Relaxed structures from a DFT study of these cases:
- an O vacancy with added N near the interface of amorphous SiO2 on amorphous InGaZnO4
- an O vacancy near the interface of amorphous SiO2 on amorphous InGaZnO4

They can include metastable forms and reference structures, such as a clean host or a free molecule. Learned potentials proposed many of the starting structures, and made any amorphous part.

A periodic cell (Ga20In20NO149Si35Zn20, charge +2, net moment 1 μB), relaxed in r2SCAN:
245
Lattice="11 0 0 0 11 0 0 0 26.3236" pbc="T T T"
O 6.354 4.442 0.103
O 7.676 9.973 0.14
Si 9.365 10.069 0.055
O 9.867 0.541 0.29
O 6.888 1.831 0.42
O 1.495 7.574 0.519
O 4.483 2.418 0.637
Zn 0.292 5.942 0.615
Ga 6.317 0.128 0.737
Zn 8.93 2.078 0.652
N 3.018 2.753 0.74
O 2.292 10.626 0.81
In 5.374 6.038 1.029
O 9.355 6.012 1.072
O 6.651 7.609 1.123
O 10.004 9.072 1.2
In 8.608 7.663 1.935
Ga 0.874 8.735 1.965
In 2.091 1.163 2.175
O 8.976 3.245 2.183
Zn 2.751 4.083 2.247
O 0.916 4.797 2.187
O 6.021 10.75 2.484
O 4.272 5.373 2.628
Zn 4.576 9.409 2.739
O 2.706 8.503 2.844
Ga 10.609 3.623 2.87
O 10.899 7.487 3.104
O 0.739 10.277 3.124
O 0.433 2.01 3.157
O 5.958 2.85 3.154
O 3.513 -0.001 3.401
Zn 7.812 2.488 3.472
O 3.093 2.66 3.587
O 8.114 8.572 3.722
Ga 5.522 4.505 3.801
Zn 3.61 7.045 3.814
O 6.963 5.645 3.91
Zn 7.38 10.316 3.87
Zn 0.676 5.93 4.014
In 5.044 1.237 4.069
O 8.543 0.845 4.217
Ga 2.217 9.907 4.17
O 5.107 8.22 4.282
O 10.317 4.487 4.533
In 10.642 0.647 4.593
In 9.915 8.223 4.817
O 2.395 6.048 4.867
Zn 6.805 7.408 4.912
Ga 2.556 2.228 5.284
O 6.161 10.903 5.305
O 1.716 0.595 5.423
In 8.353 4.927 5.382
O 4.752 4.597 5.464
O 7.244 3.141 5.575
O 2.619 9.026 5.704
O 10.545 9.89 5.756
O 8.584 6.938 5.852
O 4.263 1.902 5.984
Zn 5.022 9.325 5.998
O 0.183 6.992 6.062
O 10.09 1.852 6.301
Ga 3.137 5.008 6.285
In 7.919 1.24 6.366
O 1.844 3.576 6.37
Zn 10.836 3.647 6.381
Ga 1.846 7.579 6.549
Ga 5.605 3.503 6.756
O 6.219 7.959 6.958
O 9.414 4.767 7.291
In 1.988 10.51 7.275
O 3.003 6.435 7.41
Ga 9.975 6.617 7.481
O 8.148 10.532 7.525
Zn 10.023 9.856 7.637
O 4.222 10.153 7.59
Ga 4.512 0.967 7.726
O 6.138 1.837 7.65
O 6.572 4.898 7.686
O 3.994 3.94 7.914
Ga 7.512 8.847 7.925
O 1.53 8.631 8.175
O 2.738 1.282 8.255
O 9.216 8.13 8.255
Zn 10.347 1.663 8.357
Ga 2.37 3.072 8.44
Zn 5.651 6.611 8.352
O 0.31 0.007 8.479
O 8.484 2.234 8.489
Ga 7.949 4.033 8.618
O 0.353 6.149 8.736
O 0.529 3.249 8.769
Ga 6.831 1.465 9.431
In 2.26 6.968 9.391
O 4.335 7.633 9.47
O 6.837 9.087 9.639
O 5.03 0.709 9.716
Ga 10.758 4.69 9.656
Zn 4.826 4.133 9.819
In 4.753 9.607 9.769
O 8.925 4.935 9.921
O 6.598 3.283 9.996
Zn 0.873 9.639 9.983
O 3.117 3.06 10.243
O 6.251 6.093 10.418
O 3.445 5.577 10.566
O 2.812 10.104 10.719
O 10.259 10.338 10.839
O 7.627 0.716 10.923
In 3.041 1.12 10.868
In 8.324 9.627 10.974
O 1.359 8.01 11.078
Ga 7.914 5.893 11.187
O 0.514 5.003 11.314
Ga 4.744 6.752 11.279
O 9.771 2.552 11.404
Zn 2.341 4.281 11.52
O 8.931 7.345 11.669
Ga 10.521 0.903 11.799
In 7.766 2.672 11.838
O 1.227 1.589 11.923
O 4.754 8.513 12.013
In 0.128 6.922 12.353
O 5.696 2.614 12.493
Zn 10.58 3.865 12.613
O 7.638 4.678 12.558
In 2.671 8.943 12.706
O 7.558 9.481 12.915
O 3.568 1.113 12.975
O 4.531 5.739 13.047
O 9.9 0.075 13.4
O 2.423 4.157 13.443
O 2.164 6.872 13.385
Si 5.041 1.47 13.495
Ga 5.738 9.148 13.53
Zn 8.518 7.888 13.588
O 5.894 0.133 13.663
O 10.239 5.523 13.656
O 10.413 8.421 13.687
O 1.364 10.223 13.727
In 5.995 4.396 13.829
Zn 7.894 0.189 13.855
In 1.82 1.965 13.943
Si 3.077 5.614 13.88
O 8.181 2.11 14.002
O 10.826 2.701 14.136
Si 10.833 9.921 14.127
O 6.601 7.673 14.377
O 4.05 9.198 14.47
O 5.077 2.616 14.668
Si 9.43 2.571 14.965
Si 9.761 5.461 15.201
O 8.658 6.668 15.409
O 9.045 4.049 15.509
O 3.426 5.61 15.458
O 6.384 5.258 15.57
Si 7.005 6.711 15.636
O 10.4 10.069 15.696
O 2.221 1.95 15.891
Si 4.026 9.627 16.056
O 9.694 1.58 16.207
O 0.026 5.637 16.166
O 5.364 10.523 16.235
O 7.891 10.771 16.324
O 2.729 10.453 16.514
Si 9.494 0.03 16.62
O 4.414 3.668 16.972
Si 3.59 5.048 16.976
O 6.645 7.383 17.046
O 4.196 8.364 17.024
Si 2.466 0.954 17.115
Si 6.514 0.137 17.166
O 6.277 1.733 17.301
O 2.1 4.833 17.594
Si 0.605 5.461 17.655
Si 4.956 2.481 17.912
O 4.451 6.037 17.938
Si 5.233 7.444 17.852
O 3.768 1.384 18.004
O 1.213 0.915 18.134
O 9.844 10.791 18.164
O 0.676 6.966 18.252
O 10.612 4.551 18.566
O 6.547 10.477 18.636
Si 10.9 0.683 19.029
O 10.119 2.063 19.34
O 5.699 8.058 19.281
O 5.39 3.082 19.353
O 2.684 8.178 19.536
Si 1.297 7.352 19.679
Si 10.387 3.566 19.834
Si 5.921 9.585 19.825
O 4.422 10.041 20.266
O 0.269 10.937 20.401
O 1.622 5.978 20.453
O 0.275 8.286 20.515
O 3.189 3.789 20.559
Si 4.792 3.825 20.646
O 5.192 5.394 20.748
O 0.704 3.53 20.754
O 9.187 4.056 20.833
Si 3.403 8.907 20.802
Si 1.884 4.539 21.108
O 6.824 9.703 21.149
Si 0.654 9.66 21.301
O 4.158 7.759 21.676
O 2.239 9.629 21.659
O 5.258 3.07 21.992
Si 5.085 6.469 21.951
O 6.607 6.89 22.252
Si 8.947 3.86 22.421
O 7.777 2.792 22.699
O 1.98 4.814 22.698
O 10.869 9.714 22.693
Si 6.811 10.261 22.684
O 6.122 0.726 22.77
O 8.971 7.88 22.936
Si 6.261 2.308 22.983
O 8.376 10.464 23.08
O 10.317 3.435 23.187
O 8.49 5.262 23.159
Si 7.853 6.769 23.233
O 4.463 5.707 23.266
Si 9.492 9.351 23.409
O 6.099 9.239 23.693
Si 3.031 5.21 23.839
O 5.834 2.695 24.514
O 3.244 3.825 24.689
O 2.423 6.434 24.724
Si 10.637 3.646 24.765
O 7.403 6.817 24.823
O 2.996 1.026 24.993
O 9.758 9.326 24.997
O 2.805 9.186 25.074
O 10.801 5.189 25.216
O 0.895 2.719 25.26
Si 2.505 2.547 25.392
O 9.19 3.283 25.492
In 6.165 8.527 25.563
Si 2.712 7.683 25.72
In 8.444 5.221 25.76
Si 3.222 10.6 25.816
Si 5.831 2.912 26.102
O 4.852 10.377 26.179
O 4.259 7.416 26.258

A periodic cell (Ga20In20NO149Si35Zn20, charge +1, net moment 2 μB), relaxed in r2SCAN:
245
Lattice="11 0 0 0 11 0 0 0 26.3236" pbc="T T T"
O 6.909 4.523 0.007
Si 9.348 10.093 0.1
O 4.736 10.258 0.142
O 7.653 9.956 0.185
O 6.75 1.864 0.388
O 9.787 0.556 0.489
O 4.67 3.711 0.538
O 1.584 7.444 0.537
Zn 8.848 2.151 0.619
Zn 0.456 5.788 0.621
Ga 6.297 0.136 0.743
N 2.242 2.568 0.784
O 2.061 10.359 0.815
In 5.426 5.76 0.935
O 9.554 6.022 1.028
O 10.039 9.03 1.145
O 6.674 7.438 1.159
In 8.66 7.595 1.912
Ga 0.947 8.756 1.879
Zn 2.952 3.923 2.063
In 1.861 0.998 2.192
O 9.069 3.21 2.216
O 1.021 4.764 2.262
O 6.059 10.808 2.515
O 4.299 5.4 2.682
Zn 4.598 9.416 2.684
Ga 10.683 3.622 2.936
O 2.707 8.484 2.851
O 10.96 7.522 3.101
O 6.031 2.857 3.191
O 0.732 10.289 3.156
O 3.483 10.974 3.326
O 0.508 2.062 3.44
Zn 7.87 2.461 3.482
O 3.215 2.615 3.542
Zn 3.669 7.01 3.737
O 8.163 8.564 3.694
Ga 5.543 4.513 3.808
O 7.005 5.638 3.943
Zn 0.777 5.95 3.93
Zn 7.385 10.299 3.895
In 5.014 1.242 4.02
O 5.134 8.249 4.244
Ga 2.24 9.864 4.171
O 8.56 0.824 4.273
O 10.341 4.548 4.562
In 10.646 0.622 4.708
In 9.954 8.196 4.812
O 2.419 6.159 4.94
Zn 6.822 7.421 4.861
Ga 2.554 2.235 5.205
O 6.135 10.92 5.304
In 8.379 4.954 5.405
O 1.771 0.581 5.451
O 4.777 4.617 5.48
O 7.269 3.162 5.645
O 2.686 9.026 5.722
O 10.648 9.831 5.788
O 8.589 6.979 5.896
O 4.269 1.918 5.982
Zn 5.005 9.326 5.967
O 0.189 7 6.123
O 1.865 3.572 6.336
Ga 3.157 5.004 6.285
In 7.888 1.24 6.384
O 10.073 1.879 6.352
Zn 10.854 3.669 6.368
Ga 1.897 7.54 6.505
Ga 5.622 3.501 6.756
O 6.198 7.95 6.931
O 9.407 4.773 7.328
In 2.028 10.496 7.277
O 3.02 6.408 7.45
O 8.22 10.475 7.401
Ga 9.992 6.628 7.528
O 4.261 10.166 7.609
Ga 4.534 0.981 7.684
O 6.152 1.841 7.711
O 6.556 4.893 7.738
Zn 10.075 9.815 7.654
Ga 7.521 8.837 7.844
O 3.998 3.92 7.912
O 1.556 8.621 8.177
O 2.783 1.267 8.314
Zn 10.352 1.656 8.348
Zn 5.638 6.628 8.34
O 9.203 8.125 8.339
Ga 2.379 3.061 8.428
O 0.347 0.016 8.463
O 8.482 2.204 8.575
Ga 7.967 4.026 8.614
O 0.542 3.246 8.75
O 0.338 6.141 8.802
In 2.266 6.956 9.393
Ga 6.839 1.474 9.547
O 4.337 7.658 9.479
O 6.848 9.174 9.551
Ga 10.774 4.649 9.703
O 5.077 0.71 9.796
Zn 4.83 4.14 9.784
In 4.768 9.623 9.762
O 6.6 3.313 10.037
O 8.931 4.888 9.969
Zn 0.923 9.63 9.955
O 3.114 3.077 10.246
O 6.298 6.2 10.4
O 3.513 5.581 10.555
O 2.824 10.103 10.729
O 10.253 10.302 10.735
In 3.068 1.127 10.819
In 8.407 9.421 10.857
O 7.724 0.783 11.075
O 1.383 8.012 11.09
Ga 7.931 5.926 11.172
O 0.597 4.993 11.318
Ga 4.772 6.788 11.275
O 9.869 2.628 11.394
Zn 2.455 4.298 11.568
O 8.992 7.349 11.632
Ga 10.471 0.897 11.651
In 7.859 2.861 11.819
O 1.218 1.456 11.875
O 4.755 8.537 12.031
In 0.173 6.89 12.351
O 5.731 2.636 12.501
O 7.584 4.798 12.593
Zn 10.87 3.793 12.688
In 2.687 8.974 12.701
O 7.524 9.414 12.757
O 3.593 1.098 12.936
O 4.533 5.824 13.066
O 9.899 0.062 13.279
Zn 7.867 0.292 13.253
O 2.165 6.981 13.445
Si 5.054 1.481 13.479
O 2.39 4.287 13.459
Ga 5.745 9.182 13.537
O 5.914 0.136 13.629
O 10.267 5.477 13.616
Zn 8.512 7.911 13.578
O 10.416 8.417 13.638
In 5.938 4.419 13.841
O 1.33 10.256 13.804
In 1.718 1.488 13.938
O 8.216 2.124 13.898
Si 3.072 5.7 13.904
Si 10.757 9.923 14.093
O 10.884 2.586 14.181
O 6.64 7.784 14.465
O 4.044 9.252 14.495
O 5.103 2.606 14.669
Si 9.428 2.518 14.925
Si 9.774 5.43 15.155
O 8.675 6.643 15.364
O 9.076 4.011 15.462
O 3.456 5.695 15.481
O 6.374 5.305 15.562
O 10.266 10.052 15.634
Si 7.032 6.739 15.662
O 2.375 1.858 15.783
O 0.039 5.641 16.115
Si 4.04 9.641 16.094
O 9.585 1.533 16.187
O 5.323 10.605 16.275
O 2.718 10.404 16.613
O 7.837 10.68 16.57
Si 9.421 10.992 16.645
O 4.396 3.702 16.974
Si 3.609 5.105 16.988
O 4.282 8.368 17.036
Si 2.507 0.959 17.099
O 6.72 7.352 17.115
Si 6.455 0.165 17.27
O 6.281 1.776 17.35
O 2.111 4.922 17.596
Si 0.59 5.476 17.616
Si 4.949 2.526 17.923
Si 5.294 7.448 17.896
O 1.207 1.072 18.044
O 3.772 1.415 18.02
O 4.492 6.051 17.976
O 9.957 10.749 18.139
O 0.563 6.97 18.247
O 10.62 4.5 18.475
O 6.353 10.562 18.767
Si 10.949 0.722 18.977
O 10.071 2.041 19.306
O 5.707 8.071 19.338
O 5.353 3.129 19.37
O 2.578 8.059 19.61
Si 1.114 7.363 19.702
Si 10.376 3.551 19.765
Si 5.804 9.596 19.931
O 0.44 0.015 20.333
O 3.158 4.087 20.418
O 0.12 8.399 20.45
O 4.276 9.936 20.358
Si 4.736 3.882 20.645
O 1.261 6.008 20.559
O 0.707 3.472 20.671
O 9.168 4.115 20.708
O 5.344 5.372 20.855
Si 3.294 8.772 20.887
Si 1.783 4.581 21.08
Si 0.596 9.721 21.275
O 6.668 9.745 21.279
O 4.054 7.621 21.75
O 2.131 9.486 21.75
O 4.997 3.019 21.985
Si 5.06 6.399 22.071
Si 8.857 3.952 22.287
O 6.508 6.983 22.445
O 7.579 2.999 22.512
O 10.747 9.92 22.611
O 1.942 4.739 22.673
Si 6.693 10.349 22.803
O 6.034 0.826 22.853
O 8.932 8.04 22.868
Si 6.13 2.423 22.966
O 10.192 3.415 23.03
O 8.555 5.395 23.029
O 8.268 10.593 23.13
Si 7.888 6.876 23.235
O 4.423 5.537 23.317
Si 9.422 9.508 23.395
Si 2.972 5.028 23.867
O 6.02 9.376 23.884
O 5.825 2.886 24.492
Si 10.587 3.437 24.606
O 3.041 3.614 24.675
O 2.414 6.274 24.754
O 7.611 6.919 24.845
O 0.757 2.348 24.885
O 9.752 9.493 24.971
O 2.859 9.031 25.088
O 3.012 0.871 25.158
O 10.922 4.926 25.202
O 9.153 3.161 25.349
Si 2.303 2.347 25.387
In 8.725 5.266 25.659
Si 2.782 7.52 25.725
In 6.202 8.422 25.657
Si 3.148 10.413 25.927
Si 5.982 3.186 26.07
O 4.337 7.245 26.21

A periodic cell (Ga20In20NO149Si35Zn20, charge +1), relaxed in r2SCAN:
245
Lattice="11 0 0 0 11 0 0 0 26.3236" pbc="T T T"
O 4.293 7.481 0.015
O 6.497 4.453 0.122
Si 9.428 10.032 0.101
O 7.754 9.952 0.193
N 1.763 2.691 0.342
O 4.494 2.687 0.253
O 9.954 0.484 0.427
O 6.964 1.812 0.459
O 1.524 7.607 0.562
Ga 6.401 0.104 0.737
Zn 9.017 2.05 0.699
Zn 0.395 5.904 0.681
O 2.84 10.713 0.929
In 5.391 6.015 1.013
O 6.773 7.496 1.037
O 9.444 5.995 1.114
O 10.024 8.981 1.207
In 1.783 1.261 2.041
In 8.628 7.59 2.019
Ga 0.774 8.686 2.059
O 8.912 3.253 2.196
Zn 4.066 9.752 2.293
O 0.799 4.917 2.353
O 5.812 10.737 2.414
O 4.309 5.45 2.634
Ga 10.496 3.714 2.939
Zn 2.583 4.49 2.93
O 2.555 8.572 2.908
O 0.665 10.395 3.014
O 5.872 2.867 3.092
O 10.764 7.55 3.224
O 0.317 2.115 3.317
O 3.32 0.147 3.482
Zn 7.727 2.483 3.463
O 2.961 2.706 3.472
O 8.008 8.568 3.734
Ga 5.515 4.53 3.788
Zn 7.146 10.258 3.834
O 6.957 5.659 3.935
Zn 3.562 7.197 3.911
In 4.953 1.269 4.036
O 8.402 0.782 4.154
Zn 0.488 6.008 4.198
Ga 2.058 10.039 4.223
O 5.047 8.255 4.382
In 10.484 0.676 4.592
O 10.163 4.534 4.611
O 2.393 5.812 4.588
In 9.742 8.283 4.915
Zn 6.69 7.395 4.955
Ga 2.439 2.226 5.188
O 6.061 10.957 5.303
O 1.565 0.626 5.446
O 4.696 4.614 5.437
O 7.137 3.123 5.516
In 8.218 4.93 5.503
O 2.447 9.053 5.7
O 10.516 9.917 5.77
O 4.144 1.932 5.928
O 8.496 6.956 5.936
Zn 4.941 9.335 6.003
O 0.122 6.998 6.064
Ga 3.051 5.018 6.226
In 7.788 1.227 6.329
O 9.945 1.86 6.291
O 1.762 3.583 6.304
Zn 10.756 3.63 6.39
Ga 5.507 3.519 6.742
Ga 1.686 7.709 6.674
O 6.155 7.958 7.008
O 9.37 4.775 7.337
O 2.848 6.463 7.309
In 1.893 10.572 7.297
Ga 9.904 6.619 7.517
O 8.072 10.509 7.458
O 6.035 1.859 7.614
O 6.563 4.91 7.597
O 4.124 10.156 7.564
Ga 4.429 0.967 7.684
Zn 9.945 9.918 7.665
O 3.908 3.996 7.886
Ga 7.462 8.838 7.941
O 2.676 1.314 8.211
O 9.191 8.165 8.271
O 1.471 8.691 8.26
Zn 10.239 1.691 8.37
Ga 2.307 3.087 8.421
Zn 5.665 6.601 8.4
O 0.227 0.056 8.499
O 8.386 2.233 8.455
Ga 7.871 4.033 8.64
O 0.463 3.274 8.728
O 0.309 6.174 8.75
Ga 6.737 1.486 9.412
In 2.233 6.948 9.412
O 4.279 7.612 9.447
O 6.793 9.093 9.649
O 4.962 0.701 9.671
Ga 10.701 4.701 9.654
In 4.699 9.592 9.766
O 6.532 3.321 9.922
Zn 4.749 4.098 9.858
O 8.873 4.93 9.93
Zn 0.844 9.66 10.042
O 3.047 3.051 10.219
O 6.238 6.121 10.411
O 3.416 5.557 10.577
O 2.777 10.123 10.722
O 7.596 0.712 10.836
In 3.055 1.136 10.949
O 10.247 10.357 10.882
In 8.294 9.676 10.962
O 1.339 7.997 11.085
Ga 7.873 5.852 11.243
O 0.47 4.991 11.309
Ga 4.728 6.719 11.315
O 9.705 2.532 11.413
Zn 2.283 4.256 11.527
O 8.924 7.296 11.685
In 7.683 2.627 11.845
Ga 10.519 0.923 11.859
O 1.214 1.64 11.957
O 4.731 8.51 11.983
O 5.642 2.512 12.323
In 0.101 6.916 12.366
Zn 10.506 3.857 12.609
O 7.566 4.628 12.583
In 2.663 8.938 12.71
O 7.568 9.494 12.897
O 3.538 1.096 13.019
O 4.534 5.713 13.041
O 9.879 0.074 13.437
O 2.413 4.169 13.448
O 2.161 6.872 13.372
Si 5.043 1.519 13.496
Ga 5.732 9.183 13.49
O 5.879 0.13 13.609
Zn 8.496 7.89 13.57
O 10.25 5.507 13.683
O 10.391 8.412 13.704
O 1.344 10.199 13.701
Zn 7.854 0.186 13.914
In 5.9 4.196 13.886
Si 3.084 5.623 13.87
In 1.86 2.033 13.996
O 8.167 2.106 14.033
O 10.81 2.697 14.124
Si 10.824 9.912 14.134
O 6.576 7.684 14.32
O 4.053 9.192 14.452
O 5.019 2.506 14.75
Si 9.429 2.571 14.976
Si 9.736 5.465 15.218
O 8.619 6.661 15.378
O 9.047 4.044 15.537
O 6.346 5.255 15.519
O 3.416 5.639 15.45
Si 6.958 6.702 15.568
O 10.437 10.068 15.716
O 2.016 1.999 15.984
Si 4.042 9.664 16.021
O 9.72 1.591 16.226
O 10.969 5.68 16.221
O 5.404 10.52 16.206
O 7.922 10.786 16.289
O 2.753 10.522 16.428
Si 9.524 0.039 16.621
O 4.428 3.721 16.996
Si 3.591 5.076 16.965
O 6.605 7.401 16.972
O 4.17 8.427 17.031
Si 6.541 0.157 17.13
Si 2.452 0.973 17.121
O 6.311 1.746 17.294
O 2.099 4.82 17.56
Si 0.614 5.45 17.674
Si 5.22 7.481 17.813
Si 4.978 2.501 17.867
O 4.415 6.092 17.927
O 3.786 1.409 17.957
O 1.286 0.794 18.233
O 9.85 10.787 18.169
O 0.728 6.938 18.312
O 10.667 4.506 18.603
O 6.607 10.49 18.599
Si 10.937 0.597 19.075
O 5.742 8.073 19.236
O 5.414 3.077 19.324
O 10.219 2.005 19.422
O 2.779 8.18 19.545
Si 1.444 7.275 19.706
Si 5.994 9.59 19.784
Si 10.516 3.516 19.875
O 4.511 10.062 20.263
O 1.896 5.872 20.356
O 0.241 10.775 20.425
O 0.435 8.126 20.645
O 0.862 3.483 20.749
Si 4.931 3.797 20.668
O 5.205 5.399 20.713
O 3.343 3.638 20.835
Si 3.508 8.916 20.801
O 9.381 4.031 20.93
O 6.923 9.676 21.094
Si 2.026 4.488 21.158
Si 0.752 9.561 21.349
O 4.291 7.783 21.676
O 2.344 9.636 21.66
O 5.639 3.109 21.936
Si 5.159 6.448 21.943
O 6.713 6.769 22.24
Si 9.171 3.784 22.513
Si 6.947 10.212 22.635
O 8.079 2.625 22.736
O 1.977 4.927 22.713
O 6.273 0.687 22.766
O 0.015 9.604 22.769
Si 6.526 2.262 22.956
O 9.076 7.808 22.954
O 8.522 10.405 22.997
O 8.624 5.179 23.211
Si 7.961 6.682 23.226
O 10.521 3.373 23.326
O 4.494 5.71 23.253
Si 9.595 9.285 23.419
O 6.274 9.163 23.64
Si 3.053 5.247 23.854
O 6.103 2.722 24.463
O 3.243 3.851 24.671
O 2.5 6.482 24.761
O 7.489 6.764 24.8
Si 10.734 3.563 24.933
O 3.249 1.03 24.971
O 9.794 9.329 25.018
O 2.846 9.225 25.117
O 10.99 5.093 25.332
O 0.8 2.433 25.514
O 9.214 3.285 25.549
In 6.313 8.486 25.533
Si 3.138 2.547 25.634
In 8.5 5.219 25.83
Si 2.751 7.719 25.774
Si 3.459 10.609 25.758
Si 6.016 2.932 26.049
O 5.088 10.335 25.987

A periodic cell (Ga20In20NO149Si35Zn20, charge +2, net moment 1 μB), relaxed in r2SCAN:
245
Lattice="11 0 0 0 11 0 0 0 26.3236" pbc="T T T"
O 6.434 4.407 0.132
O 7.755 9.985 0.146
Si 9.412 9.992 0.124
O 4.381 2.639 0.218
O 6.865 1.758 0.371
O 9.972 0.478 0.543
O 1.511 7.459 0.545
Zn 8.84 2.048 0.649
Zn 0.333 5.809 0.609
O 2.35 10.693 0.737
Ga 6.35 0.049 0.771
O 9.399 5.949 1.075
In 5.398 5.98 1.092
O 6.726 7.524 1.1
O 10.017 8.935 1.202
In 0.886 0.826 1.566
In 8.628 7.532 2.055
Ga 0.847 8.504 2.077
O 8.914 3.206 2.159
O 0.863 4.715 2.173
O 6.084 10.745 2.508
O 4.307 5.393 2.681
Ga 10.519 3.642 2.892
O 2.577 8.446 2.906
Zn 4.642 9.408 2.876
Zn 2.582 4.34 2.974
O 0.627 10.222 3.033
O 5.952 2.857 3.085
O 0.311 1.991 3.16
O 10.754 7.399 3.192
Zn 7.782 2.471 3.527
O 3.589 10.893 3.456
O 3.162 2.7 3.654
Ga 5.54 4.485 3.829
O 8.063 8.549 3.766
O 6.992 5.635 3.938
Zn 3.522 7.054 3.902
Zn 7.369 10.318 3.943
In 4.963 1.282 4.026
Ga 2.17 10.009 4.119
O 8.546 0.831 4.244
Zn 0.493 5.921 4.266
O 5.059 8.157 4.33
O 10.22 4.428 4.575
O 2.38 5.677 4.597
In 10.607 0.683 4.707
In 9.833 8.266 4.908
Zn 6.765 7.362 4.985
Ga 2.555 2.212 5.288
O 6.119 10.93 5.306
O 1.681 0.597 5.388
O 7.196 3.096 5.535
O 4.77 4.632 5.491
In 8.27 4.898 5.517
O 2.513 9.044 5.658
O 10.602 9.881 5.802
O 8.587 6.918 5.915
O 4.261 1.912 6.007
Zn 5.017 9.35 6.007
O 0.196 6.973 6.054
Ga 3.107 4.979 6.27
In 7.875 1.241 6.412
O 10.054 1.848 6.368
O 1.82 3.55 6.383
Zn 10.832 3.615 6.487
Ga 1.762 7.709 6.654
Ga 5.55 3.484 6.784
O 6.214 7.938 6.954
O 9.434 4.757 7.332
O 2.925 6.464 7.289
In 1.963 10.543 7.275
O 8.158 10.465 7.431
Ga 9.97 6.596 7.518
O 6.63 4.887 7.61
O 4.178 10.13 7.581
Ga 4.498 0.938 7.739
O 6.115 1.829 7.671
Zn 10.021 9.871 7.703
O 3.965 3.985 7.926
Ga 7.511 8.818 7.93
O 2.724 1.294 8.204
O 1.519 8.67 8.239
O 9.233 8.125 8.266
Zn 5.7 6.581 8.396
O 0.307 0.026 8.504
Zn 10.311 1.658 8.467
O 8.458 2.214 8.489
Ga 2.365 3.063 8.469
Ga 7.918 4.01 8.676
O 0.374 6.142 8.736
O 0.515 3.255 8.773
In 2.28 6.944 9.408
O 4.328 7.598 9.438
Ga 6.779 1.466 9.47
O 6.837 9.082 9.629
O 4.999 0.68 9.706
Ga 10.75 4.695 9.676
In 4.743 9.569 9.806
Zn 4.807 4.095 9.904
O 8.921 4.94 9.934
O 6.588 3.305 9.952
Zn 0.899 9.663 10.056
O 3.107 3.031 10.253
O 6.261 6.094 10.414
O 3.45 5.552 10.585
O 2.818 10.11 10.748
O 7.639 0.684 10.879
O 10.277 10.354 10.866
In 3.098 1.12 10.995
In 8.336 9.628 10.98
O 1.372 7.987 11.079
O 0.518 4.989 11.322
Ga 7.902 5.849 11.251
Ga 4.761 6.705 11.334
O 9.735 2.522 11.41
Zn 2.329 4.253 11.546
O 8.931 7.317 11.67
Ga 10.545 0.909 11.865
In 7.718 2.62 11.885
O 1.242 1.626 11.967
O 4.765 8.499 11.994
O 5.67 2.499 12.342
In 0.131 6.914 12.365
Zn 10.544 3.843 12.605
O 7.578 4.63 12.591
In 2.689 8.927 12.735
O 7.585 9.479 12.908
O 3.568 1.093 13.059
O 4.556 5.71 13.059
O 9.9 0.059 13.434
O 2.182 6.867 13.384
Si 5.076 1.518 13.529
O 2.437 4.168 13.467
Ga 5.755 9.178 13.517
O 5.907 0.124 13.641
O 10.208 5.504 13.631
Zn 8.512 7.876 13.583
O 10.408 8.398 13.699
O 1.361 10.183 13.716
Zn 7.881 0.178 13.902
In 5.927 4.203 13.911
Si 3.106 5.622 13.891
In 1.881 2.034 14.008
O 8.195 2.099 14.041
O 10.835 2.692 14.128
Si 10.838 9.896 14.141
O 6.595 7.682 14.347
O 4.072 9.191 14.472
O 5.062 2.511 14.777
Si 9.457 2.563 14.985
Si 9.749 5.461 15.184
O 8.64 6.657 15.392
O 9.081 4.04 15.543
O 3.441 5.643 15.47
O 6.366 5.257 15.552
Si 6.98 6.704 15.598
O 10.428 10.042 15.717
O 2.066 2.02 15.99
Si 4.052 9.665 16.044
O 0.041 5.692 16.108
O 9.741 1.568 16.223
O 5.41 10.522 16.24
O 7.926 10.771 16.341
O 2.76 10.523 16.448
Si 9.531 0.02 16.632
O 4.415 3.721 17.034
Si 3.605 5.093 16.992
O 6.631 7.41 17.003
Si 2.475 0.986 17.127
O 4.185 8.422 17.051
Si 6.546 0.155 17.171
O 6.33 1.749 17.319
O 2.103 4.903 17.592
Si 0.611 5.522 17.597
Si 5.241 7.486 17.834
Si 4.992 2.498 17.883
O 3.809 1.397 17.976
O 4.449 6.09 17.958
O 1.294 0.85 18.227
O 0.661 7.027 18.206
O 9.886 10.784 18.179
O 10.619 4.596 18.495
O 6.577 10.503 18.653
Si 10.927 0.693 19.041
O 10.147 2.092 19.278
O 5.732 8.074 19.273
O 5.431 3.066 19.351
O 2.69 8.201 19.517
Si 1.282 7.406 19.631
Si 10.418 3.599 19.746
Si 5.951 9.594 19.825
O 4.453 10.041 20.286
O 1.563 6.035 20.428
O 0.234 0.005 20.466
O 3.209 3.898 20.463
O 0.269 8.355 20.463
Si 4.805 3.833 20.605
O 0.725 3.556 20.686
O 9.224 4.116 20.742
O 5.289 5.375 20.771
Si 3.419 8.908 20.786
Si 1.884 4.591 21.032
O 6.846 9.686 21.167
Si 0.668 9.697 21.289
O 2.255 9.639 21.642
O 4.16 7.736 21.656
Si 5.108 6.465 21.947
O 5.164 3.028 21.968
Si 8.935 3.877 22.302
O 6.614 6.93 22.29
O 7.745 2.819 22.494
O 1.983 4.834 22.631
O 10.909 9.704 22.701
Si 6.835 10.256 22.693
O 6.146 0.723 22.761
Si 6.266 2.313 22.882
O 9.004 7.893 23.023
O 10.254 3.362 23.125
O 8.526 5.264 23.088
O 8.401 10.472 23.097
Si 7.885 6.761 23.228
O 4.463 5.694 23.256
Si 9.535 9.38 23.427
O 6.132 9.265 23.744
Si 3.022 5.176 23.787
O 5.963 2.764 24.428
O 3.178 3.756 24.598
Si 10.492 3.552 24.702
O 2.413 6.343 24.744
O 7.43 6.762 24.817
O 3.306 0.881 24.899
O 9.872 9.461 25.01
O 0.707 2.451 25.103
O 2.852 9.077 25.106
O 10.806 5.023 25.235
O 9.059 3.2 25.435
Si 3.168 2.407 25.462
In 6.193 8.437 25.567
In 8.415 5.189 25.812
Si 2.735 7.573 25.752
Si 3.325 10.484 25.808
Si 5.92 2.911 26.02
N 1.503 2.359 26.206
O 4.288 7.303 26.26
O 4.912 10.217 26.261
